Relaxed crystal structures

Cs2Hg3Sb (Fmmm), relaxed in r2SCAN:
{"group": "Fmmm", "cell": {"a": 10.337, "b": 10.558, "c": 17.917}, "sites": [["Cs", "8f", 0.25, 0.25, 0.25], ["Cs", "8h", 0, 0.2337, 0], ["Hg", "8i", 0, 0, 0.1704], ["Hg", "16n", 0.2454, 0, 0.4159], ["Sb", "8i", 0, 0, 0.3363]]}

Cs2Bi3Sb (R-3m), relaxed in r2SCAN:
{"group": "R-3m", "cell": {"a": 6.864, "c": 16.659}, "sites": [["Cs", "6c", 0, 0, 0.3745], ["Bi", "9d", 0.5, 0, 0.5], ["Sb", "3a", 0, 0, 0]]}

Pt2Bi3Sb (R-3), relaxed in r2SCAN:
{"group": "R-3", "cell": {"a": 9.388, "c": 11.842}, "sites": [["Pt", "3a", 0, 0, 0], ["Pt", "9e", 0.5, 0, 0], ["Sb", "6c", 0, 0, 0.3769], ["Bi", "18f", 0.2526, 0.0066, 0.875]]}

Bi3SbAs2 (P3m1), relaxed in r2SCAN:
{"group": "P3m1", "cell": {"a": 4.276, "c": 11.573}, "sites": [["Bi", "1a", 0, 0, 0], ["As", "1b", "1/3", "2/3", 0.1203], ["Bi", "1c", "2/3", "1/3", 0.3186], ["As", "1a", 0, 0, 0.4397], ["Bi", "1b", "1/3", "2/3", 0.6403], ["Sb", "1c", "2/3", "1/3", 0.7819]]}

Bi3SbAs2 (Cm), no spin, relaxed in r2SCAN:
{"group": "Cm", "cell": {"a": 8.043, "b": 4.286, "c": 10.584, "beta": 93.18}, "sites": [["Bi", "2a", 0, 0, 0], ["As", "2a", 0.387, 0, 0.1483], ["Bi", "2a", 0.6666, 0, 0.3207], ["Sb", "2a", 0.0453, 0, 0.4891], ["Bi", "2a", 0.3347, 0, 0.6804], ["As", "2a", 0.7205, 0, 0.8278]]}

Bi3SbAs2 (Cm), relaxed in r2SCAN:
{"group": "Cm", "cell": {"a": 8.042, "b": 4.286, "c": 10.583, "beta": 93.18}, "sites": [["Bi", "2a", 0, 0, 0], ["As", "2a", 0.387, 0, 0.1483], ["Bi", "2a", 0.6665, 0, 0.3207], ["Sb", "2a", 0.0453, 0, 0.4891], ["Bi", "2a", 0.3347, 0, 0.6804], ["As", "2a", 0.7205, 0, 0.8279]]}

Bi3SbAs2 (Cm), relaxed in r2SCAN:
{"group": "Cm", "cell": {"a": 8.193, "b": 4.264, "c": 10.574, "beta": 93.92}, "sites": [["Bi", "2a", 0, 0, 0], ["Bi", "2a", 0.3767, 0, 0.1758], ["Bi", "2a", 0.6657, 0, 0.3771], ["As", "2a", 0.0534, 0, 0.5235], ["Sb", "2a", 0.3209, 0, 0.6877], ["As", "2a", 0.7218, 0, 0.8292]]}

Bi3SbAs2 (Cmc21), relaxed in r2SCAN:
{"group": "Cmc2_1", "cell": {"a": 4.22, "b": 12.361, "c": 14.602}, "sites": [["Bi", "4a", 0, 0.1284, 0.01], ["Bi", "4a", 0, 0.1388, 0.363], ["Bi", "4a", 0, 0.1459, 0.6906], ["Sb", "4a", 0, 0.6183, 0.151], ["As", "4a", 0, 0.6502, 0.4898], ["As", "4a", 0, 0.6451, 0.8169]]}

Bi3SbAs2 (Cm), relaxed in r2SCAN:
{"group": "Cm", "cell": {"a": 14.492, "b": 4.282, "c": 6.312, "beta": 109.42}, "sites": [["Bi", "2a", 0, 0, 0.992], ["Bi", "2a", 0.3228, 0, 0.3512], ["Bi", "2a", 0.6718, 0, 0.6892], ["Sb", "2a", 0.9733, 0, 0.4468], ["As", "2a", 0.3074, 0, 0.7835], ["As", "2a", 0.6359, 0, 0.0967]]}
